Relaxed point defects in BaO (F-43m)

Each is one defect in a periodic cell, named by the atoms that it adds and removes. Nearby atoms may have rearranged, and its site needn't be the most stable one. Unless it was free, the lattice is the bulk crystal's, which may come from another functional.

One O vacancy (Ba27O26, charge +2), relaxed in r2SCAN:
53
Lattice="-8.8876 0 8.8876 0 8.8876 8.8876 -8.8876 8.8876 0" pbc="T T T"
Ba -5.924 2.96 2.962
Ba -2.957 5.921 2.963
Ba -5.918 8.878 2.958
O -4.426 4.456 4.45
O -7.344 7.466 4.375
O -10.299 10.421 4.373
Ba -2.953 2.966 5.915
Ba -5.917 5.92 5.918
Ba -0.004 5.928 5.928
Ba -8.874 8.889 5.927
Ba -2.968 8.876 5.917
Ba -5.931 11.841 5.93
O -10.357 7.413 7.406
O -4.433 7.391 7.39
O -7.405 10.371 7.39
O -10.381 13.346 7.39
O -7.351 4.378 7.456
O -13.38 10.42 7.451
Ba -5.908 2.966 8.863
Ba -8.875 5.927 8.887
Ba -2.963 5.924 8.879
Ba -11.837 8.889 8.889
Ba -5.923 8.883 8.883
Ba -0.013 8.884 8.876
Ba -2.97 11.837 8.887
Ba -8.886 11.851 8.883
Ba -5.93 14.805 8.889
O -13.394 13.268 10.308
O -10.309 16.357 10.307
O -10.303 4.38 10.415
O -7.407 7.395 10.365
O -13.386 7.467 10.42
O -10.378 10.369 10.364
O -4.433 10.372 10.364
O -7.404 13.348 10.366
Ba -5.932 5.93 11.838
Ba -8.888 8.882 11.85
Ba -2.969 8.893 11.837
Ba -11.843 11.835 11.839
Ba -8.881 14.803 11.839
Ba -8.888 2.973 11.855
O -10.381 7.391 13.341
O -13.397 10.309 13.263
O -7.406 10.367 13.342
O -16.351 13.279 13.273
O -10.367 13.328 13.317
O -13.334 16.299 13.315
Ba -5.926 8.887 14.797
Ba -8.887 11.838 14.795
Ba -11.849 14.811 14.809
O -10.316 10.307 16.342
O -13.337 13.328 16.295
O -16.347 16.363 16.355

One O vacancy (Ba27O26, charge +1, atomic moments summing to 0.2 μB), loosely relaxed in r2SCAN:
53
Lattice="-8.8876 0 8.8876 0 8.8876 8.8876 -8.8876 8.8876 0" pbc="T T T"
Ba -0.038 3.005 3.001
Ba -5.894 8.855 2.986
O -4.435 4.443 4.441
O -7.375 7.431 4.412
O -10.344 10.39 4.414
Ba -5.92 5.922 5.915
Ba -8.884 8.884 5.924
Ba -2.966 8.881 5.919
Ba -11.843 11.847 5.921
O -7.38 4.423 7.418
O -10.365 7.407 7.398
O -4.44 7.398 7.4
O -13.347 10.387 7.419
O -7.404 10.372 7.387
O -10.37 13.336 7.398
Ba -5.88 3 8.835
Ba -0.029 8.857 8.848
Ba -8.889 5.929 8.881
Ba -11.84 8.88 8.882
Ba -5.928 8.89 8.886
Ba -8.882 11.842 8.887
Ba -2.971 11.849 8.879
Ba -11.845 14.81 8.885
O -13.353 13.31 10.337
O -10.342 16.322 10.333
O -10.346 4.421 10.386
O -13.352 7.432 10.393
O -7.402 7.392 10.364
O -10.381 10.37 10.366
O -4.428 10.368 10.363
O -7.407 13.347 10.363
Ba -11.85 5.922 11.843
Ba -8.883 8.885 11.84
Ba -11.847 11.849 11.848
Ba -5.927 11.844 11.837
Ba -14.806 14.813 11.85
Ba -8.889 14.808 11.845
Ba -11.851 17.767 11.847
O -10.372 7.399 13.33
O -13.355 10.335 13.301
O -7.405 10.369 13.336
O -16.317 13.314 13.308
O -10.365 13.329 13.325
O -13.333 16.298 13.325
Ba -8.886 5.925 14.811
Ba -5.925 8.881 14.805
Ba -14.808 11.847 14.811
Ba -8.89 11.841 14.804
Ba -11.85 14.809 14.804
O -10.352 10.334 16.312
O -13.333 13.333 16.287
O -16.319 16.318 16.315
Ba -14.808 14.806 17.772

One Ba vacancy (Ba26O27, charge -2), loosely relaxed in r2SCAN:
53
Lattice="-8.8876 0 8.8876 0 8.8876 8.8876 -8.8876 8.8876 0" pbc="T T T"
Ba -2.955 2.947 0.016
Ba -5.934 5.926 0.007
Ba -2.958 0.013 2.953
Ba -0.019 2.949 2.959
Ba -2.963 5.923 2.96
Ba -5.931 8.874 2.957
O -4.449 4.449 4.444
O -7.424 7.415 4.49
O -10.366 10.359 4.499
Ba -5.936 0.007 5.938
Ba -8.871 2.952 5.924
Ba -5.933 5.928 5.924
Ba -8.889 8.884 5.936
Ba -2.96 8.866 5.927
Ba -11.851 11.846 5.925
Ba -8.899 14.814 5.94
O -7.415 4.494 7.413
O -10.383 7.397 7.396
O -4.5 7.413 7.415
O -13.28 10.362 7.412
O -7.4 10.381 7.397
O -10.367 13.278 7.414
Ba -5.935 2.944 8.875
Ba -8.889 5.931 8.885
Ba -2.956 5.928 8.876
Ba -11.846 8.883 8.889
Ba -5.939 8.883 8.886
Ba -8.891 11.84 8.888
O -13.336 13.33 10.343
O -10.36 4.497 10.359
O -13.284 7.415 10.36
O -7.396 7.392 10.38
O -10.38 10.377 10.377
O -4.502 10.36 10.359
O -7.418 13.281 10.359
O -16.032 10.635 10.639
O -10.638 16.036 10.627
Ba -8.889 8.882 11.839
Ba -5.929 11.848 11.846
Ba -8.885 14.814 11.837
Ba -11.871 11.864 11.862
Ba -14.793 14.79 11.872
O -10.358 7.411 13.278
O -13.334 10.35 13.333
O -7.412 10.358 13.275
O -16.32 13.332 13.33
O -10.353 13.33 13.329
O -13.333 16.319 13.331
Ba -14.8 11.867 14.796
Ba -11.873 14.794 14.794
O -10.643 10.641 16.012
O -16.045 16.043 16.045
O -13.329 13.327 16.315

One Ba vacancy (Ba26O27, charge -1, atomic moments summing to 0.9 μB), relaxed in r2SCAN:
53
Lattice="-8.8876 0 8.8876 0 8.8876 8.8876 -8.8876 8.8876 0" pbc="T T T"
Ba -2.97 2.964 0.028
Ba -5.926 5.918 0.025
Ba -2.97 0.024 2.966
Ba -0.03 2.963 2.971
Ba -8.869 5.921 2.958
Ba -2.965 5.921 2.961
Ba -5.925 8.858 2.966
O -4.447 4.445 4.444
O -7.423 7.416 4.485
O -10.363 10.359 4.49
Ba -5.924 0.024 5.922
Ba -8.861 2.964 5.915
Ba -5.929 5.924 5.923
Ba -0.026 5.919 5.928
Ba -8.89 8.884 5.943
Ba -2.97 8.854 5.918
Ba -11.851 11.843 5.927
O -7.415 4.489 7.411
O -10.388 7.389 7.39
O -4.492 7.414 7.415
O -13.288 10.36 7.416
O -7.393 10.386 7.39
O -10.363 13.287 7.417
Ba -5.923 2.961 8.86
Ba -8.889 5.933 8.887
Ba -2.966 5.918 8.863
Ba -11.835 8.883 8.889
Ba -5.945 8.883 8.886
Ba -8.892 11.829 8.886
O -10.363 4.488 10.362
O -13.291 7.417 10.359
O -7.391 7.387 10.384
O -10.387 10.385 10.385
O -4.493 10.359 10.357
O -13.334 13.331 10.352
O -7.423 13.287 10.357
O -16.035 10.632 10.633
O -10.63 16.042 10.62
Ba -8.89 8.881 11.833
Ba -5.926 11.846 11.846
Ba -11.867 11.858 11.861
Ba -14.802 14.794 11.864
O -10.361 7.413 13.286
O -13.335 10.352 13.33
O -7.417 10.361 13.281
O -16.311 13.332 13.334
O -10.357 13.333 13.326
O -13.334 16.309 13.331
Ba -14.802 11.858 14.8
Ba -11.865 14.795 14.799
O -10.639 10.635 16.021
O -16.045 16.045 16.045
O -13.335 13.332 16.307

One interstitial O atom (Ba27O28, charge -1, atomic moments summing to 0.9 μB), loosely relaxed in r2SCAN:
55
Lattice="-8.8876 0 8.8876 0 8.8876 8.8876 -8.8876 8.8876 0" pbc="T T T"
Ba -2.958 2.957 0.021
Ba -5.94 5.931 0.015
Ba -5.943 8.844 2.949
Ba -2.955 0.016 2.959
Ba -0.013 2.957 2.963
Ba -8.881 5.931 2.951
Ba -2.96 5.92 2.962
O -4.444 4.444 4.446
O -7.415 7.39 4.454
O -10.373 10.377 4.452
Ba -5.93 0.016 5.932
Ba -8.877 2.961 5.929
Ba -5.927 5.923 5.929
Ba -2.945 8.844 5.944
Ba -8.888 8.886 5.925
Ba -11.846 11.847 5.927
Ba -8.895 14.817 5.94
O -7.4 4.451 7.4
O -4.451 7.39 7.414
O -13.325 10.381 7.4
O -7.422 10.354 7.426
O -10.371 13.326 7.404
O -10.314 7.473 7.461
Ba -8.885 0.014 8.888
Ba -5.927 2.959 8.876
Ba -8.888 5.931 8.891
Ba -11.854 8.885 8.888
Ba -5.92 8.885 8.891
Ba -8.887 11.862 8.889
Ba -11.833 14.818 8.881
O -7.456 7.471 10.316
O -10.343 10.348 10.343
O -13.323 13.342 10.258
O -10.374 4.449 10.38
O -13.325 7.39 10.368
O -16.295 10.378 10.368
O -4.451 10.375 10.378
O -7.407 13.325 10.376
O -10.361 16.315 10.363
Ba -8.886 8.884 11.854
Ba -11.881 11.843 11.881
Ba -5.925 11.848 11.85
Ba -14.793 14.79 11.874
O -10.364 7.388 13.326
O -13.332 10.181 13.333
O -7.402 10.381 13.327
O -13.337 13.234 13.342
O -16.405 13.337 13.34
O -10.265 13.344 13.327
O -13.329 16.413 13.332
Ba -14.781 11.848 14.786
Ba -11.875 14.79 14.803
O -10.367 10.378 16.297
O -16.3 16.312 16.302
O -13.34 13.336 16.417

O in place of one Ba atom (Ba26O28, charge -2), loosely relaxed in r2SCAN:
54
Lattice="-8.8876 0 8.8876 0 8.8876 8.8876 -8.8876 8.8876 0" pbc="T T T"
Ba -0.068 2.898 2.918
Ba -2.959 5.888 2.938
Ba -5.916 8.766 2.959
O -4.459 4.436 4.426
O -7.433 7.358 4.479
O -10.394 10.327 4.461
Ba -5.989 11.762 5.795
Ba -2.969 2.943 5.895
Ba -5.922 5.914 5.928
Ba -0.047 5.929 5.931
Ba -8.938 8.82 5.898
Ba -2.899 8.851 5.981
O -10.453 7.314 7.315
O -13.295 10.321 7.343
O -7.461 10.323 7.349
O -7.435 4.475 7.365
O -4.504 7.415 7.414
O -10.376 13.247 7.393
Ba -5.914 2.946 8.769
Ba -8.94 5.895 8.828
Ba -2.907 5.964 8.845
Ba -11.879 8.817 8.823
Ba -5.988 8.856 8.86
Ba -8.93 11.787 8.863
Ba -3.047 11.849 8.871
Ba -5.99 14.774 8.862
O -13.309 13.359 10.207
O -10.38 4.451 10.332
O -13.295 7.348 10.326
O -7.457 7.346 10.327
O -16.252 10.321 10.324
O -10.45 10.321 10.323
O -4.556 10.342 10.339
O -7.472 13.252 10.337
O -10.626 16.081 10.638
O -15.381 11.202 11.214
Ba -5.99 5.789 11.777
Ba -8.928 8.859 11.792
Ba -3.038 8.869 11.84
Ba -11.999 11.778 11.783
Ba -5.962 11.84 11.829
Ba -8.935 14.775 11.827
O -10.379 7.399 13.248
O -7.466 10.349 13.236
O -10.462 13.26 13.237
O -16.431 13.316 13.323
O -13.443 16.226 13.26
O -13.303 10.197 13.361
Ba -11.967 14.714 14.72
Ba -5.984 8.866 14.761
Ba -8.93 11.843 14.756
O -16.08 16.059 16.041
O -10.632 10.679 16.061
O -13.457 13.267 16.226

O in place of one Ba atom (Ba26O28, charge -4), loosely relaxed in r2SCAN:
54
Lattice="-8.8876 0 8.8876 0 8.8876 8.8876 -8.8876 8.8876 0" pbc="T T T"
Ba -5.955 8.744 2.939
Ba -5.885 2.878 3.009
Ba -3.086 6.12 3.092
O -4.447 4.403 4.448
O -7.574 7.402 4.431
O -10.396 10.312 4.408
Ba -5.816 6.11 5.805
Ba -2.99 2.888 5.878
Ba -2.955 8.727 5.949
Ba -8.939 8.864 5.911
Ba -5.853 11.718 5.867
Ba -8.869 14.662 5.913
Ba -8.848 2.923 6.184
O -7.208 4.799 7.161
O -10.433 7.354 7.346
O -13.355 10.324 7.365
O -7.383 10.306 7.391
O -10.357 13.141 7.397
O -4.443 7.386 7.574
Ba -6.18 2.947 8.824
Ba -11.87 8.866 8.836
O -8.897 3.144 8.893
Ba -8.9 5.77 8.887
Ba -5.91 8.855 8.946
Ba -8.878 11.736 8.891
Ba -11.847 14.658 8.882
Ba -5.906 14.661 8.89
Ba -11.602 2.94 8.959
O -13.343 7.409 10.212
O -13.334 13.226 10.338
O -7.353 7.336 10.425
O -10.384 10.309 10.387
O -4.416 10.303 10.412
O -7.398 13.143 10.378
O -10.601 4.811 10.604
O -10.577 15.894 10.591
O -15.718 10.727 10.93
Ba -8.939 2.948 11.596
Ba -11.804 17.657 11.814
Ba -8.836 8.855 11.866
Ba -11.929 11.712 11.907
Ba -8.889 14.644 11.876
Ba -14.797 14.661 11.855
O -13.337 10.105 13.332
O -16.291 13.22 13.326
O -10.374 13.208 13.342
O -13.317 16.209 13.314
O -10.204 7.401 13.35
O -7.373 10.304 13.364
Ba -11.865 14.669 14.804
Ba -14.82 17.658 14.831
O -10.951 10.692 15.751
O -16.049 15.911 16.066
O -13.319 13.222 16.31

O in place of one Ba atom (Ba26O28, charge -1, atomic moments summing to 0.9 μB), loosely relaxed in r2SCAN:
54
Lattice="-8.8876 0 8.8876 0 8.8876 8.8876 -8.8876 8.8876 0" pbc="T T T"
Ba -0.087 2.922 2.926
Ba -2.971 5.895 2.946
Ba -5.911 8.767 2.965
O -4.461 4.427 4.426
O -7.442 7.362 4.468
O -10.401 10.325 4.451
Ba -5.998 11.758 5.806
Ba -2.972 2.938 5.895
Ba -5.929 5.912 5.914
Ba -0.053 5.918 5.927
Ba -8.944 8.824 5.9
Ba -2.919 8.829 5.962
O -10.455 7.316 7.321
O -13.308 10.326 7.347
O -7.438 4.468 7.357
O -4.502 7.404 7.409
O -7.457 10.323 7.35
O -10.378 13.26 7.392
Ba -5.916 2.96 8.769
Ba -8.941 5.888 8.831
Ba -2.923 5.953 8.832
Ba -11.883 8.823 8.827
Ba -5.985 8.851 8.858
Ba -8.928 11.788 8.857
Ba -3.052 11.849 8.88
Ba -5.968 14.755 8.875
O -13.303 13.36 10.217
O -10.402 4.452 10.331
O -13.309 7.347 10.323
O -7.455 7.344 10.328
O -16.265 10.332 10.336
O -10.444 10.324 10.321
O -4.545 10.34 10.337
O -7.467 13.258 10.334
O -10.607 16.087 10.621
O -15.399 11.211 11.216
Ba -6.002 5.791 11.765
Ba -8.931 8.854 11.79
Ba -3.047 8.881 11.847
Ba -11.986 11.764 11.777
Ba -5.96 11.835 11.831
Ba -8.913 14.76 11.84
O -7.463 10.343 13.243
O -10.465 13.261 13.241
O -10.371 7.39 13.262
O -16.43 13.324 13.331
O -13.437 16.222 13.253
O -13.301 10.212 13.368
Ba -5.959 8.882 14.747
Ba -8.912 11.85 14.743
Ba -11.95 14.73 14.729
O -16.071 16.061 16.048
O -10.621 10.66 16.061
O -13.442 13.266 16.217

O in place of one Ba atom (Ba26O28, charge -3, atomic moments summing to 0.9 μB), loosely relaxed in r2SCAN:
54
Lattice="-8.8876 0 8.8876 0 8.8876 8.8876 -8.8876 8.8876 0" pbc="T T T"
Ba -2.98 5.942 2.981
Ba -5.878 8.724 2.979
O -4.405 4.369 4.406
O -7.496 7.375 4.47
O -10.389 10.316 4.451
Ba -5.816 5.99 5.819
Ba -2.979 8.725 5.881
Ba -8.899 8.875 5.908
Ba -11.884 11.76 5.916
Ba -8.889 14.679 5.903
Ba -8.882 2.925 6.103
O -7.223 4.648 7.218
O -10.407 7.405 7.357
O -13.366 10.339 7.432
O -7.388 10.347 7.388
O -10.379 13.178 7.402
O -4.468 7.374 7.497
Ba -8.813 5.907 8.817
Ba -11.712 2.875 8.884
Ba -6.106 2.926 8.884
Ba -11.866 8.87 8.868
Ba -5.905 8.876 8.899
Ba -8.89 11.768 8.89
Ba -11.882 14.681 8.884
Ba -5.9 14.679 8.893
O -9.068 3.345 9.069
O -13.273 7.343 10.274
O -10.432 4.647 10.433
O -7.354 7.406 10.409
O -10.39 10.336 10.389
O -4.451 10.313 10.394
O -13.393 13.234 10.356
O -7.404 13.177 10.379
O -10.661 15.854 10.663
O -15.895 10.475 10.753
Ba -8.88 2.877 11.711
Ba -11.826 17.694 11.832
Ba -8.87 8.869 11.866
Ba -11.89 11.791 11.889
Ba -5.914 11.763 11.887
Ba -14.803 14.749 11.865
Ba -8.882 14.681 11.886
O -10.273 7.342 13.275
O -13.322 10.25 13.323
O -16.286 13.243 13.292
O -13.347 16.282 13.345
O -7.431 10.334 13.364
O -10.359 13.233 13.394
Ba -14.764 11.781 14.767
Ba -11.865 14.754 14.804
Ba -14.858 17.708 14.862
O -10.752 10.475 15.897
O -16.039 15.89 16.041
O -13.291 13.245 16.287

O in place of one Ba atom (Ba26O28, charge +1, atomic moments summing to 0.9 μB), loosely relaxed in r2SCAN:
54
Lattice="-8.8876 0 8.8876 0 8.8876 8.8876 -8.8876 8.8876 0" pbc="T T T"
Ba -5.829 5.79 0.07
Ba -2.859 2.948 0.175
Ba -0.159 2.95 2.886
Ba -5.886 2.943 3.011
Ba -8.841 5.811 3.051
O -7.384 7.581 4.327
O -10.384 10.376 4.424
O -4.454 4.531 4.459
Ba -8.939 14.669 5.849
Ba -3.016 2.942 5.897
Ba -5.851 6.155 5.856
Ba -8.909 8.908 5.931
Ba -8.713 2.976 5.994
Ba -5.924 11.82 5.951
O -7.303 4.632 7.312
O -10.381 7.393 7.42
O -4.325 7.556 7.402
O -13.363 10.364 7.411
O -7.405 10.355 7.415
O -10.4 13.251 7.391
O -8.492 1.024 8.389
Ba -6.016 2.966 8.727
Ba -8.899 5.937 8.905
Ba -11.867 8.902 8.891
Ba -5.917 8.9 8.917
Ba -8.892 11.837 8.903
Ba -11.945 14.677 8.859
O -8.141 1.584 9.676
O -7.414 7.388 10.383
O -13.472 7.562 10.41
O -10.384 10.356 10.387
O -4.414 10.373 10.384
O -13.495 13.161 10.36
O -7.38 13.256 10.4
O -10.489 4.615 10.513
O -10.724 15.767 10.727
Ba -14.953 9.053 11.727
Ba -11.839 17.701 11.845
Ba -8.884 8.896 11.869
Ba -11.849 11.824 11.863
Ba -14.828 14.775 11.863
Ba -11.944 6.146 11.955
O -16.329 13.151 13.193
O -13.334 10.26 13.345
O -7.401 10.363 13.349
O -13.34 16.294 13.347
O -10.384 7.54 13.476
O -10.341 13.19 13.482
Ba -11.855 14.777 14.837
Ba -14.855 17.709 14.855
Ba -11.708 9.029 14.97
O -15.915 15.709 15.932
O -13.173 13.158 16.357
O -9.799 10.378 16.846

Ba in place of one O atom (Ba28O26, charge +2), loosely relaxed in r2SCAN:
54
Lattice="-8.8876 0 8.8876 0 8.8876 8.8876 -8.8876 8.8876 0" pbc="T T T"
Ba -8.767 9.043 2.835
Ba -5.915 2.968 2.969
Ba -2.968 5.931 2.97
O -7.478 7.536 4.313
O -10.279 10.269 4.352
O -4.441 4.453 4.466
Ba -5.907 0.024 5.922
Ba -8.854 2.975 5.924
Ba -2.92 2.982 5.882
Ba -0.011 5.93 5.927
Ba -5.914 5.988 5.862
Ba -2.958 8.87 5.917
Ba -8.897 8.86 6.197
O -7.347 4.525 7.329
O -13.267 10.422 7.344
O -10.399 7.368 7.448
O -4.438 7.381 7.4
O -7.389 10.385 7.433
O -10.393 13.342 7.4
Ba -5.781 3.114 8.742
Ba -8.861 5.922 8.874
Ba -2.903 5.981 8.875
Ba -11.841 8.912 8.869
Ba -5.922 8.868 8.88
Ba -8.9 11.855 8.877
O -10.405 4.52 10.34
O -13.259 7.381 10.333
O -4.473 10.38 10.35
O -7.39 13.306 10.349
O -13.257 13.408 10.312
O -7.397 7.401 10.363
O -10.368 10.379 10.361
O -10.246 16.417 10.443
Ba -5.909 5.917 11.826
Ba -8.883 8.887 11.848
Ba -11.845 11.866 11.818
Ba -14.416 8.832 11.899
Ba -3.236 8.857 11.863
Ba -8.898 14.55 11.861
Ba -8.989 3.371 11.955
O -10.367 7.401 13.327
O -7.396 10.38 13.331
O -13.254 10.389 13.357
O -10.393 13.289 13.358
O -16.264 13.407 13.37
O -13.377 16.255 13.363
Ba -14.8 11.851 14.815
Ba -11.88 14.772 14.841
O -10.398 10.388 16.217
O -16.256 16.262 16.22
O -13.343 13.301 16.308
Ba -8.941 8.822 17.373
Ba -11.853 11.851 17.768
Ba -14.793 14.795 17.759

Ba in place of one O atom (Ba28O26, charge +4), loosely relaxed in r2SCAN:
54
Lattice="-8.8876 0 8.8876 0 8.8876 8.8876 -8.8876 8.8876 0" pbc="T T T"
Ba -5.97 5.959 0.039
Ba -2.944 3.085 0.157
Ba -8.247 8.677 2.343
Ba -5.879 3.055 3.025
Ba -5.128 8.089 3.789
O -9.71 10.163 3.793
O -7.549 7.333 4.298
O -4.323 4.692 4.45
Ba -2.721 3.108 5.687
Ba -5.871 0.067 5.903
Ba -6.093 11.979 5.912
Ba -8.871 8.9 5.983
Ba -8.852 2.892 6.117
Ba -5.912 5.802 6.111
O -13.097 10.616 7.168
O -10.386 13.59 7.293
O -10.376 7.423 7.393
O -4.398 7.519 7.365
O -7.475 10.436 7.405
O -7.261 4.324 7.608
Ba -0.819 8.078 8.11
Ba -11.833 8.957 8.83
Ba -14.709 11.59 8.778
Ba -8.95 11.953 8.841
Ba -3.151 5.808 8.89
Ba -8.803 6.039 8.859
Ba -5.952 9.023 8.921
O -13.546 13.213 10.224
O -10.426 10.476 10.329
O -10.21 4.586 10.447
O -13.365 7.53 10.387
O -7.446 7.549 10.403
O -4.434 10.434 10.437
O -7.437 13.31 10.402
O -10.208 16.225 10.532
Ba -8.535 3.218 11.502
Ba -11.634 6.041 11.824
Ba -5.903 6.047 11.768
Ba -3.015 8.904 11.844
Ba -12.046 11.779 11.815
Ba -8.925 9.085 11.879
Ba -9.047 14.326 12.022
O -13.662 10.43 13.246
O -16.385 13.485 13.176
O -13.316 16.31 13.338
O -7.374 10.47 13.385
O -10.592 7.786 13.516
O -10.561 13.008 13.519
Ba -8.891 6.052 14.585
Ba -11.916 14.749 14.881
Ba -11.991 9.363 14.957
O -16.319 16.402 16.304
O -13.411 13.297 16.373
O -10.274 10.42 16.62

Ba in place of one O atom (Ba28O26, charge +3, atomic moments summing to 0.2 μB), loosely relaxed in r2SCAN:
54
Lattice="-8.8876 0 8.8876 0 8.8876 8.8876 -8.8876 8.8876 0" pbc="T T T"
Ba -8.727 9.025 2.833
Ba -5.918 2.962 2.964
Ba -2.97 5.914 2.956
O -7.472 7.529 4.31
O -10.228 10.263 4.314
O -4.43 4.445 4.482
Ba -5.909 0.02 5.904
Ba -8.852 2.983 5.915
Ba -0.026 5.938 5.919
Ba -5.914 5.958 5.891
Ba -2.965 8.899 5.934
Ba -11.81 11.833 5.886
Ba -8.882 8.862 6.205
O -7.325 4.479 7.383
O -10.387 7.376 7.448
O -4.433 7.377 7.403
O -13.305 10.43 7.371
O -7.389 10.396 7.428
O -10.418 13.343 7.387
Ba -5.819 3.056 8.799
Ba -8.854 5.937 8.875
Ba -11.839 8.906 8.865
Ba -5.923 8.889 8.883
Ba -8.909 11.851 8.874
Ba -11.796 14.863 8.889
O -10.372 4.5 10.347
O -13.279 7.378 10.33
O -4.461 10.39 10.347
O -7.389 13.293 10.338
O -13.296 13.386 10.293
O -7.405 7.419 10.362
O -10.39 10.38 10.36
O -10.205 16.44 10.445
Ba -5.913 5.944 11.82
Ba -3.222 8.87 11.846
Ba -11.843 11.879 11.821
Ba -8.883 14.533 11.849
Ba -8.968 3.357 11.939
Ba -14.387 8.791 11.94
Ba -8.903 8.892 11.852
O -10.413 7.406 13.334
O -7.403 10.38 13.333
O -10.382 13.296 13.349
O -16.284 13.413 13.342
O -13.371 16.277 13.342
O -13.279 10.409 13.35
Ba -14.807 11.881 14.829
Ba -11.865 14.796 14.818
O -10.375 10.397 16.243
O -16.279 16.277 16.221
O -13.33 13.327 16.29
Ba -8.94 8.824 17.371
Ba -14.804 14.777 17.743
Ba -11.867 11.868 17.76

Ba in place of one O atom (Ba28O26, charge +1, atomic moments summing to 0.3 μB), loosely relaxed in r2SCAN:
54
Lattice="-8.8876 0 8.8876 0 8.8876 8.8876 -8.8876 8.8876 0" pbc="T T T"
Ba -8.709 9.045 2.785
Ba -2.977 5.934 2.975
O -10.251 10.289 4.326
O -7.478 7.482 4.359
O -4.444 4.422 4.453
Ba -5.906 0.028 5.93
Ba -8.869 2.979 5.932
Ba -2.908 2.971 5.872
Ba -5.905 5.951 5.882
Ba -2.953 8.816 5.913
Ba -8.891 14.814 5.934
Ba -8.9 8.864 6.146
O -7.355 4.525 7.336
O -13.262 10.432 7.341
O -10.399 7.386 7.436
O -4.454 7.375 7.421
O -7.398 10.377 7.425
O -10.38 13.316 7.405
Ba -5.816 3.075 8.779
Ba -11.83 2.964 8.878
Ba -14.806 5.933 8.881
Ba -8.866 5.93 8.867
Ba -11.853 8.914 8.873
Ba -5.918 8.885 8.879
Ba -8.885 11.845 8.887
Ba -11.804 14.839 8.871
O -10.439 4.59 10.326
O -13.254 7.387 10.326
O -13.261 13.408 10.319
O -7.396 7.414 10.357
O -10.368 10.378 10.365
O -4.466 10.376 10.356
O -7.401 13.314 10.36
O -10.28 16.372 10.442
Ba -5.902 5.93 11.825
Ba -8.88 8.887 11.848
Ba -5.926 11.844 11.844
Ba -11.856 11.861 11.831
Ba -8.969 3.4 11.921
Ba -3.184 8.866 11.861
Ba -8.91 14.577 11.875
Ba -14.369 8.799 12.013
O -10.339 7.387 13.308
O -7.401 10.382 13.335
O -13.184 10.398 13.42
O -10.402 13.304 13.361
O -16.245 13.464 13.388
O -13.362 16.274 13.359
Ba -14.801 11.851 14.795
Ba -11.88 14.783 14.843
O -10.463 10.396 16.136
O -16.25 16.273 16.211
O -13.352 13.325 16.311
Ba -9.054 8.8 17.325

Ba in place of one O atom (Ba28O26, charge -1, atomic moments summing to 0.9 μB), relaxed in r2SCAN:
54
Lattice="-8.8876 0 8.8876 0 8.8876 8.8876 -8.8876 8.8876 0" pbc="T T T"
Ba -8.643 9.116 2.709
Ba -2.97 5.911 3.013
O -7.481 7.483 4.399
O -10.317 10.273 4.392
O -4.47 4.416 4.476
Ba -5.899 0.031 5.915
Ba -8.868 2.993 5.932
Ba -2.936 2.963 5.9
Ba -0.052 5.908 5.928
Ba -5.926 5.96 5.894
Ba -2.973 8.842 5.93
Ba -8.883 8.893 6.116
O -7.348 4.503 7.357
O -10.388 7.384 7.428
O -4.464 7.37 7.431
O -13.283 10.421 7.36
O -7.374 10.397 7.448
O -10.401 13.305 7.432
Ba -5.86 3.029 8.819
Ba -11.795 2.96 8.89
Ba -8.863 5.925 8.866
Ba -14.811 5.976 8.886
Ba -11.837 8.915 8.862
Ba -5.923 8.882 8.883
Ba -8.887 11.845 8.887
Ba -11.819 14.844 8.891
O -10.43 4.607 10.335
O -13.143 7.336 10.318
O -4.486 10.394 10.337
O -7.381 13.284 10.341
O -13.284 13.383 10.313
O -7.405 7.413 10.366
O -10.369 10.381 10.374
O -10.327 16.368 10.446
Ba -5.902 5.922 11.824
Ba -8.887 8.891 11.85
Ba -5.924 11.847 11.847
Ba -11.85 11.883 11.832
Ba -8.868 14.637 11.832
Ba -3.156 8.892 11.851
Ba -9.016 3.363 11.981
Ba -14.388 8.756 11.956
O -10.356 7.421 13.317
O -7.413 10.383 13.331
O -10.382 13.328 13.348
O -13.359 16.273 13.349
O -13.166 10.409 13.396
O -16.257 13.496 13.39
Ba -14.813 11.848 14.755
Ba -11.88 14.788 14.839
O -10.438 10.403 16.129
O -16.246 16.223 16.102
O -13.334 13.312 16.296
Ba -8.994 8.754 17.348
